Relaxed crystal structures

Sm3CuSiS7 (P63), relaxed in r2SCANh:
{"group": "P6_3", "cell": {"a": 10.058, "c": 5.73}, "sites": [["Sm", "6c", 0.1254, 0.3569, 0], ["Cu", "2a", 0, 0, 0.4703], ["Si", "2b", "1/3", "2/3", 0.588], ["S", "2b", "1/3", "2/3", 0.2224], ["S", "6c", 0.089, 0.2533, 0.4817], ["S", "6c", 0.1109, 0.5869, 0.7327]]}

NaY3SiS7 (P63), relaxed in r2SCANh:
{"group": "P6_3", "cell": {"a": 9.937, "c": 5.732}, "sites": [["Y", "6c", 0.1313, 0.3622, 0], ["Na", "2a", 0, 0, 0.2155], ["Si", "2b", "1/3", "2/3", 0.588], ["S", "2b", "1/3", "2/3", 0.2209], ["S", "6c", 0.097, 0.2611, 0.4627], ["S", "6c", 0.109, 0.5855, 0.7375]]}

Lu3CuSiS7 (P63), relaxed in r2SCANh:
{"group": "P6_3", "cell": {"a": 10.138, "c": 6.135}, "sites": [["Lu", "6c", 0.3933, 0.1166, 0.25], ["Cu", "2a", 0, 0, 0.4871], ["Si", "2b", "1/3", "2/3", 0.3338], ["S", "2b", "1/3", "2/3", -0.01], ["S", "6c", 0.244, 0.1901, 0.4906], ["S", "6c", 0.1254, 0.4992, 0.4868]]}

Lu3CuSiS7 (R3), relaxed in r2SCANh:
{"group": "R3", "cell": {"a": 9.873, "c": 9.56}, "sites": [["Lu", "9b", 0.2625, 0.1934, 0.83], ["Cu", "3a", 0, 0, 0.624], ["Si", "3a", 0, 0, 0.2284], ["S", "3a", 0, 0, 0.0003], ["S", "9b", 0.4226, 0.1523, 0.0221], ["S", "9b", 0.5482, 0.8523, 0.9755]]}
